Relaxed crystal structures

Ag2Mo2O7 (P-1), relaxed in r2SCANh:
{"group": "P-1", "cell": {"a": 6.05, "b": 7.537, "c": 7.681, "alpha": 111.29, "beta": 92.69, "gamma": 112.96}, "sites": [["Ag", "2i", 0.2144, 0.2203, 0.2311], ["Ag", "2i", 0.2287, 0.7344, 0.5422], ["Mo", "2i", 0.2396, 0.7281, 0.0417], ["Mo", "2i", 0.3284, 0.3253, 0.7487], ["O", "2i", 0.0752, 0.3802, 0.8942], ["O", "2i", 0.1391, 0.7501, 0.8388], ["O", "2i", 0.1669, 0.0571, 0.669], ["O", "2i", 0.2482, 0.3907, 0.5676], ["O", "2i", 0.359, 0.6401, 0.2671], ["O", "2i", 0.3718, 0.9855, 0.2149], ["O", "2i", 0.4969, 0.3359, 0.0328]]}

Hg2Mo2O7 (P-1), relaxed in r2SCANh:
{"group": "P-1", "cell": {"a": 5.812, "b": 7.711, "c": 8.549, "alpha": 107.89, "beta": 103.19, "gamma": 104.56}, "sites": [["Hg", "2i", 0.325, 0.2653, 0.3241], ["Hg", "2i", 0.241, 0.7256, 0.5197], ["Mo", "2i", 0.1812, 0.6991, -0.0195], ["Mo", "2i", 0.2918, 0.2764, 0.7936], ["O", "2i", 0.0821, 0.3762, 0.9277], ["O", "2i", -0.0118, 0.6461, 0.7655], ["O", "2i", 0.143, 0.0367, 0.7424], ["O", "2i", 0.1433, 0.3159, 0.6069], ["O", "2i", 0.4092, 0.7105, 0.2319], ["O", "2i", 0.269, 0.9434, 0.0715], ["O", "2i", 0.5378, 0.3568, 0.058]]}

Hg2Te2O7 (Imm2), relaxed in r2SCANh:
{"group": "Imm2", "cell": {"a": 7.476, "b": 10.748, "c": 7.417}, "sites": [["Hg", "4d", 0, 0.251, 0], ["Hg", "4c", 0.2676, 0, 0.7477], ["Te", "4c", 0.2492, 0, 0.2567], ["Te", "4d", 0, 0.2427, 0.5144], ["O", "2a", 0, 0, 0.181], ["O", "2b", 0, 0.5, 0.8344], ["O", "4d", 0, 0.1507, 0.7507], ["O", "4d", 0, 0.3574, 0.2365], ["O", "8e", 0.2062, 0.1211, 0.4414], ["O", "8e", 0.2111, 0.3742, 0.5829]]}

Pb2Te2O7 (Ima2), relaxed in r2SCANh:
{"group": "Ima2", "cell": {"a": 11.08, "b": 7.752, "c": 7.798}, "sites": [["Pb", "4a", 0, 0, 0.02], ["Pb", "4b", 0.25, 0.7563, 0.2739], ["Te", "4b", 0.25, 0.2357, 0.2131], ["Te", "4a", 0, 0, 0.5396], ["O", "4b", 0.25, 0.2001, -0.0402], ["O", "8c", 0.415, 0.7213, 0.0926], ["O", "8c", 0.3681, 0.4187, 0.1928], ["O", "8c", 0.3667, 0.4362, 0.7398]]}

Pb2(SeO3)(SeO4) (P21/m), relaxed in r2SCANh:
{"group": "P2_1/m", "cell": {"a": 8.377, "b": 5.661, "c": 7.279, "beta": 92.22}, "sites": [["Pb", "2e", 0.1776, 0.25, 0.1632], ["Pb", "2e", 0.7053, 0.25, 0.292], ["Se", "2e", 0.0232, 0.25, 0.6417], ["Se", "2e", 0.5733, 0.25, 0.8145], ["O", "2e", 0.1752, 0.25, 0.5002], ["O", "4f", 0.0683, 0.0139, 0.7789], ["O", "2e", 0.4011, 0.25, 0.9098], ["O", "2e", 0.7249, 0.25, 0.9688], ["O", "4f", 0.5937, 0.0113, 0.6907]]}

Ba2(SeO3)(SeO4) (P21/m), relaxed in r2SCANh:
{"group": "P2_1/m", "cell": {"a": 8.811, "b": 5.7, "c": 7.309, "beta": 92.19}, "sites": [["Ba", "2e", 0.1711, 0.25, 0.1272], ["Ba", "2e", 0.6865, 0.25, 0.3376], ["Se", "2e", 0.0337, 0.25, 0.6474], ["Se", "2e", 0.5743, 0.25, 0.814], ["O", "2e", 0.1824, 0.25, 0.5122], ["O", "4f", 0.0718, 0.02, 0.7883], ["O", "2e", 0.4132, 0.25, 0.9151], ["O", "2e", 0.7207, 0.25, 0.9598], ["O", "4f", 0.5873, 0.0174, 0.6831]]}

BaSeO4 (Pnma), relaxed in r2SCANh:
{"group": "Pnma", "cell": {"a": 9.018, "b": 5.694, "c": 7.366}, "sites": [["Ba", "4c", 0.1819, 0.25, 0.1584], ["Se", "4c", 0.0649, 0.25, 0.6843], ["O", "4c", 0.9025, 0.25, 0.588], ["O", "4c", 0.202, 0.25, 0.539], ["O", "8d", 0.0804, 0.0169, 0.8149]]}

Ba2(SO3)(SO4) (P21/m), relaxed in r2SCANh:
{"group": "P2_1/m", "cell": {"a": 8.648, "b": 5.51, "c": 7.123, "beta": 92.64}, "sites": [["Ba", "2e", 0.1795, 0.25, 0.1318], ["Ba", "2e", 0.6917, 0.25, 0.3464], ["S", "2e", 0.0412, 0.25, 0.654], ["S", "2e", 0.571, 0.25, 0.8112], ["O", "2e", 0.1779, 0.25, 0.5286], ["O", "4f", 0.0679, 0.0318, 0.7846], ["O", "2e", 0.4217, 0.25, 0.8986], ["O", "2e", 0.7019, 0.25, 0.9524], ["O", "4f", 0.5846, 0.0323, 0.6905]]}

Ba2(SO3)(SO4) (Pm), relaxed in r2SCANh:
{"group": "Pm", "cell": {"a": 8.909, "b": 10.666, "c": 7.157, "beta": 89.82}, "sites": [["Ba", "1a", 0.178, 0, 0.14], ["Ba", "1b", 0.1826, 0.5, 0.1637], ["Ba", "1a", 0.6825, 0, 0.3354], ["Ba", "1b", 0.6784, 0.5, 0.3503], ["Ba", "2c", 0.3043, 0.2374, 0.663], ["Ba", "2c", 0.8187, 0.243, 0.8427], ["S", "1a", 0.0594, 0, 0.7287], ["S", "1b", 0.0616, 0.5, 0.6956], ["S", "1a", 0.5661, 0, 0.8028], ["S", "1b", 0.5582, 0.5, 0.8156], ["S", "2c", 0.4329, 0.2449, 0.1967], ["S", "2c", 0.9381, 0.2489, 0.3082], ["O", "1b", 0.9118, 0.5, 0.6128], ["O", "1a", 0.4158, 0, 0.8845], ["O", "1b", 0.4083, 0.5, 0.8997], ["O", "2c", 0.5847, 0.2407, 0.1182], ["O", "2c", 0.0906, 0.2517, 0.3826], ["O", "1b", 0.182, 0.5, 0.5551], ["O", "1a", 0.6847, 0, 0.9453], ["O", "1b", 0.6777, 0.5, 0.9573], ["O", "2c", 0.3157, 0.2457, 0.0515], ["O", "2c", 0.8222, 0.2419, 0.4548], ["O", "2c", 0.0789, 0.3873, 0.8164], ["O", "2c", 0.5848, 0.1121, 0.6822], ["O", "2c", 0.5761, 0.3872, 0.6953], ["O", "2c", 0.4096, 0.1331, 0.3175], ["O", "2c", 0.4155, 0.358, 0.315], ["O", "2c", 0.9205, 0.138, 0.1842], ["O", "2c", 0.9126, 0.3622, 0.193]]}

Ca2(SeO3)(SeO4) (P-1), relaxed in r2SCANh:
{"group": "P-1", "cell": {"a": 6.898, "b": 6.877, "c": 6.711, "alpha": 91.76, "beta": 102.87, "gamma": 91.89}, "sites": [["Ca", "2i", 0.3128, 0.1265, 0.1337], ["Ca", "2i", 0.2649, 0.6289, 0.4246], ["Se", "2i", 0.2523, 0.1528, 0.6031], ["Se", "2i", 0.1948, 0.6425, 0.8896], ["O", "2i", 0.2422, 0.9638, 0.4334], ["O", "2i", 0.3783, 0.3141, 0.4842], ["O", "2i", 0.4264, 0.106, 0.8132], ["O", "2i", 0.24, 0.4883, 0.0731], ["O", "2i", 0.1057, 0.8381, -0.0231], ["O", "2i", 0.04, 0.5516, 0.6847], ["O", "2i", 0.3896, 0.6893, 0.7965]]}

Ca2(SO3)(SO4) (P-1), relaxed in r2SCANh:
{"group": "P-1", "cell": {"a": 6.598, "b": 6.741, "c": 6.396, "alpha": 92.15, "beta": 102.56, "gamma": 89.33}, "sites": [["Ca", "2i", 0.3004, 0.1409, 0.1266], ["Ca", "2i", 0.2425, 0.6468, 0.4128], ["S", "2i", 0.2633, 0.1682, 0.6055], ["S", "2i", 0.1947, 0.6484, 0.8899], ["O", "2i", 0.2357, 0.994, 0.4428], ["O", "2i", 0.3798, 0.3183, 0.4972], ["O", "2i", 0.4224, 0.1077, 0.8014], ["O", "2i", 0.2495, 0.494, 0.0487], ["O", "2i", 0.1136, 0.8211, 0.9987], ["O", "2i", 0.0353, 0.5801, 0.7028], ["O", "2i", 0.3721, 0.7025, 0.8013]]}

Sr2(SeO3)(SeO4) (P-1), relaxed in r2SCANh:
{"group": "P-1", "cell": {"a": 7.023, "b": 7.189, "c": 6.869, "alpha": 92.04, "beta": 101.72, "gamma": 89.86}, "sites": [["Sr", "2i", 0.3022, 0.1367, 0.1319], ["Sr", "2i", 0.2554, 0.6472, 0.4039], ["Se", "2i", 0.2555, 0.1702, 0.6102], ["Se", "2i", 0.1903, 0.6471, 0.8845], ["O", "2i", 0.2312, 0.9889, 0.4448], ["O", "2i", 0.3769, 0.32, 0.4911], ["O", "2i", 0.4311, 0.1119, 0.8038], ["O", "2i", 0.2367, 0.482, 0.0444], ["O", "2i", 0.1117, 0.825, 1.004], ["O", "2i", 0.0265, 0.5868, 0.6869], ["O", "2i", 0.3788, 0.6974, 0.7922]]}

Ba2(SeO3)(SeO4) (Pmc21), relaxed in r2SCANh:
{"group": "Pmc2_1", "cell": {"a": 5.61, "b": 7.345, "c": 9.069}, "sites": [["Ba", "2a", 0, 0.9025, 0.18], ["Ba", "2b", 0.5, 0.6111, 0.818], ["Se", "2a", 0, 0.429, 0.0531], ["Se", "2b", 0.5, 0.0662, 0.957], ["O", "2a", 0, 0.2903, 0.201], ["O", "4c", 0.2332, 0.5684, 0.0877], ["O", "2b", 0.5, 0.0997, 0.1346], ["O", "2b", 0.5, 0.2503, 0.8575], ["O", "4c", 0.2596, 0.9478, 0.9187]]}

Sr2(SeO3)(SeO4) (P21/m), relaxed in r2SCANh:
{"group": "P2_1/m", "cell": {"a": 8.3, "b": 5.595, "c": 7.038, "beta": 91.27}, "sites": [["Sr", "2e", 0.1654, 0.25, 0.1278], ["Sr", "2e", 0.6861, 0.25, 0.3322], ["Se", "2e", 0.0245, 0.25, 0.6489], ["Se", "2e", 0.572, 0.25, 0.8158], ["O", "2e", 0.1766, 0.25, 0.4986], ["O", "4f", 0.0717, 0.0163, 0.7924], ["O", "2e", 0.4016, 0.25, 0.9236], ["O", "2e", 0.7261, 0.25, 0.9652], ["O", "4f", 0.5851, 0.0127, 0.6806]]}

Ba2(SeO3)(SeO4) (P-1), relaxed in r2SCAN:
{"group": "P-1", "cell": {"a": 7.253, "b": 7.55, "c": 7.154, "alpha": 92.77, "beta": 100.27, "gamma": 88.96}, "sites": [["Ba", "2i", 0.295, 0.1441, 0.1304], ["Ba", "2i", 0.2503, 0.659, 0.3944], ["Se", "2i", 0.2659, 0.1803, 0.617], ["Se", "2i", 0.1857, 0.6523, 0.8815], ["O", "2i", 0.2367, 1.0045, 0.4598], ["O", "2i", 0.3736, 0.325, 0.4946], ["O", "2i", 0.4439, 0.1245, 0.7925], ["O", "2i", 0.2329, 0.486, 0.0222], ["O", "2i", 0.1137, 0.8193, 1.0114], ["O", "2i", 0.0195, 0.606, 0.697], ["O", "2i", 0.3679, 0.706, 0.7911]]}

Sr2(SeO3)(SeO4) (P21), relaxed in r2SCAN:
{"group": "P2_1", "cell": {"a": 6.974, "b": 7.213, "c": 6.859, "beta": 102.1}, "sites": [["Sr", "2a", 0.0278, 0.15, 0.8789], ["Sr", "2a", 0.5207, 0.3555, 0.3483], ["Se", "2a", 0.0221, 0.1646, 0.3733], ["Se", "2a", 0.5521, 0.3393, 0.8557], ["O", "2a", 1.0113, 0.9889, 0.2086], ["O", "2a", 0.1428, 0.328, 0.2639], ["O", "2a", 0.1917, 0.0924, 0.5734], ["O", "2a", 0.486, 0.5079, 0.6947], ["O", "2a", 0.6315, 0.1746, 0.7225], ["O", "2a", 0.7327, 0.38, 0.0479], ["O", "2a", 0.3738, 0.2782, 0.9629]]}

Ba2(SeO3)(SeO4) (P21/c), relaxed in r2SCANh:
{"group": "P2_1/c", "cell": {"a": 11.347, "b": 5.784, "c": 14.641, "beta": 129.48}, "sites": [["Ba", "4e", 0.172, 0.245, 0.2709], ["Ba", "4e", 0.3126, 0.7, 0.5739], ["Se", "4e", 0.0273, 0.2477, 0.9382], ["Se", "4e", 0.4279, 0.7439, 0.8698], ["O", "4e", 0.062, 0.0461, 0.8732], ["O", "4e", 0.0827, 0.0059, 0.413], ["O", "4e", 0.1676, 0.1862, 0.0815], ["O", "4e", 0.2905, 0.7226, 0.8777], ["O", "4e", 0.3845, 0.5481, 0.2763], ["O", "4e", 0.407, 0.1941, 0.0039], ["O", "4e", 0.434, 0.4984, 0.8167]]}

Ba2(SeO3)(SeO4) (P21/m), relaxed in r2SCANh:
{"group": "P2_1/m", "cell": {"a": 7.182, "b": 5.636, "c": 9.619, "beta": 111.61}, "sites": [["Ba", "2e", 0.1994, 0.25, 0.171], ["Ba", "2e", 0.2455, 0.25, 0.6831], ["Se", "2e", 0.6643, 0.25, 0.0459], ["Se", "2e", 0.7172, 0.25, 0.5829], ["O", "2e", 0.5037, 0.25, 0.4456], ["O", "2e", 0.6044, 0.25, 0.1993], ["O", "2e", 0.6761, 0.25, 0.7411], ["O", "4f", 0.1431, 0.5186, 0.417], ["O", "4f", 0.178, 0.5154, 0.9215]]}

Ba2(SeO3)(SeO4) (Pm), relaxed in r2SCANh:
{"group": "Pm", "cell": {"a": 18.051, "b": 5.679, "c": 7.244, "beta": 101.88}, "sites": [["Ba", "1a", 0.0852, 0, 0.662], ["Ba", "1b", 0.9082, 0.5, 0.3349], ["Ba", "1a", 0.3278, 0, 0.5351], ["Ba", "1b", 0.1536, 0.5, 0.2096], ["Ba", "1a", 0.5819, 0, 0.8643], ["Ba", "1b", 0.3983, 0.5, 0.099], ["Ba", "1a", 0.8422, 0, 0.8081], ["Ba", "1b", 0.6565, 0.5, 0.3889], ["Se", "1a", 0.0186, 0, 0.1529], ["Se", "1b", 0.9759, 0.5, 0.846], ["Se", "1a", 0.26, 0, 0.02], ["Se", "1b", 0.2193, 0.5, 0.7166], ["Se", "1a", 0.5276, 0, 0.3127], ["Se", "1b", 0.4556, 0.5, 0.6402], ["Se", "1a", 0.7809, 0, 0.3164], ["Se", "1b", 0.7052, 0.5, 0.9175], ["O", "1a", 0.0978, 0, 0.0637], ["O", "2c", 0.0323, 0.2304, 0.304], ["O", "1b", 0.8972, 0.5, 0.9377], ["O", "2c", 0.9606, 0.2681, 0.6957], ["O", "1a", 0.3381, 0, 0.9282], ["O", "2c", 0.2752, 0.2312, 0.1709], ["O", "1b", 0.1413, 0.5, 0.8107], ["O", "2c", 0.2036, 0.2695, 0.566], ["O", "1a", 0.4458, 0, 0.3731], ["O", "1a", 0.5989, 0, 0.4934], ["O", "2c", 0.5341, 0.2329, 0.1826], ["O", "1b", 0.5331, 0.5, 0.5592], ["O", "1b", 0.3798, 0.5, 0.4693], ["O", "2c", 0.4498, 0.2675, 0.771], ["O", "1a", 0.6962, 0, 0.1845], ["O", "1a", 0.8496, 0, 0.1982], ["O", "2c", 0.792, 0.2301, 0.4571], ["O", "1b", 0.7673, 0.5, 0.1149], ["O", "1b", 0.6216, 0.5, -0.0268], ["O", "2c", 0.7114, 0.2666, 0.7878]]}
